Relaxed structures from a DFT study of HBr adsorbed on Ge(100)-(2×1), with one H on each dimer atom

They can include metastable forms and reference structures, such as a clean host or a free molecule. Learned potentials proposed many of the starting structures, and made any amorphous part.

A slab (BrGe56H25), relaxed in r2SCAN+rVV10 with the first 32 atoms held:
82
Lattice="11.3135 0 0 0 11.3135 0 0 0 28" pbc="T T F"
H 3.677 0.849 5.007
H 9.331 0.846 5
H 4.808 1.98 5.007
H 10.467 1.982 5
H 0.846 3.674 5
H 6.505 3.677 5.007
H 1.982 4.811 5
H 7.637 4.808 5.007
H 3.674 6.503 5
H 9.334 6.505 5.007
H 4.811 7.639 5
H 10.465 7.637 5.007
H 0.849 9.334 5.007
H 6.503 9.331 5
H 1.98 10.465 5.007
H 7.639 10.467 5
Ge 2.828 0 5.937
Ge 8.485 0 5.937
Ge 0 2.828 5.937
Ge 5.657 2.828 5.937
Ge 2.828 5.657 5.937
Ge 8.485 5.657 5.937
Ge 0 8.485 5.937
Ge 5.657 8.485 5.937
Ge 1.414 1.414 7.352
Ge 7.071 1.414 7.352
Ge 4.243 4.243 7.352
Ge 9.899 4.243 7.352
Ge 1.414 7.071 7.352
Ge 7.071 7.071 7.352
Ge 4.243 9.899 7.352
Ge 9.899 9.899 7.352
Ge 11.293 0.021 8.758
Ge 2.807 2.849 8.758
Ge 8.507 2.807 8.758
Ge 0.021 5.635 8.757
Ge 5.635 5.681 8.758
Ge 2.852 8.463 8.758
Ge 8.46 8.507 8.758
Ge 5.678 11.29 8.758
Ge 4.241 1.41 10.084
Ge 7.072 4.245 10.084
Ge 9.897 7.071 10.081
Ge 1.418 9.901 10.083
Ge 1.415 4.243 10.25
Ge 9.898 1.412 10.252
Ge 4.248 7.076 10.256
Ge 7.066 9.896 10.256
Ge 5.657 2.827 11.44
Ge 8.484 5.66 11.448
Ge -0.001 8.486 11.436
Ge 2.834 11.307 11.453
Ge 0.002 2.826 11.706
Ge 2.828 5.663 11.706
Ge 5.654 8.489 11.73
Ge 8.482 11.309 11.71
Ge 1.494 1.332 12.996
Ge 6.984 1.491 12.997
Ge 4.316 4.158 12.992
Ge 9.824 4.324 12.994
Ge 7.163 6.997 13.017
Ge 1.333 7.158 12.992
Ge 9.98 9.814 12.993
Ge 4.156 9.979 13.03
Ge 6.201 5.103 14.233
Ge 5.12 0.544 14.268
Ge 3.352 2.303 14.257
Ge 7.969 3.344 14.252
Ge 10.796 6.181 14.251
Ge 9.04 7.949 14.267
Ge 2.276 9.019 14.268
Ge 0.52 10.787 14.253
H 5.502 0.21 15.72
H 2.975 2.69 15.698
H 8.331 2.98 15.702
H 5.82 5.45 15.698
H 11.178 5.802 15.692
H 8.699 8.325 15.715
H 2.609 8.633 15.715
H 0.136 11.166 15.693
H 5.759 7.151 16.239
Br 5.668 8.547 16.557

A slab (BrGe56H25), relaxed in r2SCAN+rVV10 with the first 32 atoms held:
82
Lattice="11.3135 0 0 0 11.3135 0 0 0 28" pbc="T T F"
H 3.677 0.849 5.007
H 9.331 0.846 5
H 4.808 1.98 5.007
H 10.467 1.982 5
H 0.846 3.674 5
H 6.505 3.677 5.007
H 1.982 4.811 5
H 7.637 4.808 5.007
H 3.674 6.503 5
H 9.334 6.505 5.007
H 4.811 7.639 5
H 10.465 7.637 5.007
H 0.849 9.334 5.007
H 6.503 9.331 5
H 1.98 10.465 5.007
H 7.639 10.467 5
Ge 2.828 0 5.937
Ge 8.485 0 5.937
Ge 0 2.828 5.937
Ge 5.657 2.828 5.937
Ge 2.828 5.657 5.937
Ge 8.485 5.657 5.937
Ge 0 8.485 5.937
Ge 5.657 8.485 5.937
Ge 1.414 1.414 7.352
Ge 7.071 1.414 7.352
Ge 4.243 4.243 7.352
Ge 9.899 4.243 7.352
Ge 1.414 7.071 7.352
Ge 7.071 7.071 7.352
Ge 4.243 9.899 7.352
Ge 9.899 9.899 7.352
Ge 11.292 0.023 8.758
Ge 8.51 2.806 8.758
Ge 2.805 2.85 8.758
Ge 0.022 5.633 8.758
Ge 5.636 5.679 8.757
Ge 2.85 8.464 8.758
Ge 8.463 8.507 8.758
Ge 5.678 11.292 8.758
Ge 4.238 1.413 10.083
Ge 7.073 4.243 10.081
Ge 9.899 7.069 10.083
Ge 1.416 9.903 10.084
Ge 9.905 1.417 10.256
Ge 1.409 4.238 10.256
Ge 4.242 7.07 10.25
Ge 7.072 9.902 10.252
Ge 5.657 2.828 11.436
Ge 8.487 5.654 11.448
Ge 0 8.487 11.44
Ge 2.822 0.007 11.453
Ge 8.488 0.004 11.71
Ge 0.002 2.825 11.73
Ge 2.828 5.65 11.706
Ge 5.655 8.487 11.706
Ge 1.501 1.334 13.031
Ge 6.99 1.5 12.993
Ge 4.324 4.156 12.991
Ge 9.806 4.316 13.016
Ge 7.146 6.99 12.994
Ge 1.34 7.156 12.991
Ge 9.986 9.822 12.998
Ge 4.163 9.982 12.997
Ge 10.769 6.21 14.233
Ge 5.137 0.526 14.253
Ge 3.381 2.295 14.268
Ge 7.93 3.364 14.267
Ge 6.175 5.132 14.251
Ge 9.001 7.97 14.252
Ge 2.305 9.011 14.257
Ge 0.537 10.77 14.269
H 5.521 0.147 15.693
H 3.05 2.682 15.715
H 8.273 2.988 15.714
H 5.792 5.511 15.692
H 11.15 5.863 15.698
H 8.638 8.334 15.702
H 2.682 8.623 15.698
H 0.155 11.104 15.72
H 11.223 4.166 16.238
Br 11.307 2.772 16.564

A slab (BrGe56H25), relaxed in r2SCAN+rVV10 with the first 32 atoms held:
82
Lattice="11.3135 0 0 0 11.3135 0 0 0 28" pbc="T T F"
H 3.677 0.849 5.007
H 9.331 0.846 5
H 4.808 1.98 5.007
H 10.467 1.982 5
H 0.846 3.674 5
H 6.505 3.677 5.007
H 1.982 4.811 5
H 7.637 4.808 5.007
H 3.674 6.503 5
H 9.334 6.505 5.007
H 4.811 7.639 5
H 10.465 7.637 5.007
H 0.849 9.334 5.007
H 6.503 9.331 5
H 1.98 10.465 5.007
H 7.639 10.467 5
Ge 2.828 0 5.937
Ge 8.485 0 5.937
Ge 0 2.828 5.937
Ge 5.657 2.828 5.937
Ge 2.828 5.657 5.937
Ge 8.485 5.657 5.937
Ge 0 8.485 5.937
Ge 5.657 8.485 5.937
Ge 1.414 1.414 7.352
Ge 7.071 1.414 7.352
Ge 4.243 4.243 7.352
Ge 9.899 4.243 7.352
Ge 1.414 7.071 7.352
Ge 7.071 7.071 7.352
Ge 4.243 9.899 7.352
Ge 9.899 9.899 7.352
Ge 11.291 0.021 8.757
Ge 8.506 2.807 8.758
Ge 2.807 2.852 8.758
Ge 0.024 5.635 8.758
Ge 5.634 5.678 8.758
Ge 2.851 8.46 8.758
Ge 8.463 8.507 8.758
Ge 5.678 11.293 8.758
Ge 4.244 1.418 10.083
Ge 7.067 4.24 10.085
Ge 9.902 7.072 10.084
Ge 1.414 9.897 10.081
Ge 9.9 1.415 10.25
Ge 1.419 4.248 10.256
Ge 4.239 7.065 10.256
Ge 7.069 9.898 10.252
Ge 2.829 -0.001 11.436
Ge 8.484 5.657 11.44
Ge 0.003 8.484 11.448
Ge 5.65 2.834 11.454
Ge 8.483 0.001 11.706
Ge 0.007 2.828 11.705
Ge 2.832 5.654 11.731
Ge 5.652 8.482 11.71
Ge 1.501 1.333 12.991
Ge 6.989 1.493 12.997
Ge 4.323 4.156 13.031
Ge 9.815 4.316 12.992
Ge 7.148 6.984 12.998
Ge 1.34 7.163 13.017
Ge 9.981 9.824 12.995
Ge 4.157 9.98 12.993
Ge 10.759 6.2 14.234
Ge 5.13 0.52 14.253
Ge 3.362 2.276 14.268
Ge 7.96 3.351 14.258
Ge 6.201 5.119 14.269
Ge 9 7.969 14.252
Ge 2.293 9.04 14.268
Ge 0.525 10.796 14.252
H 5.51 0.136 15.694
H 2.975 2.606 15.716
H 8.347 2.974 15.698
H 5.867 5.502 15.72
H 11.107 5.82 15.699
H 8.636 8.331 15.702
H 2.669 8.699 15.715
H 0.145 11.178 15.692
H 1.493 5.753 16.239
Br 2.888 5.664 16.559
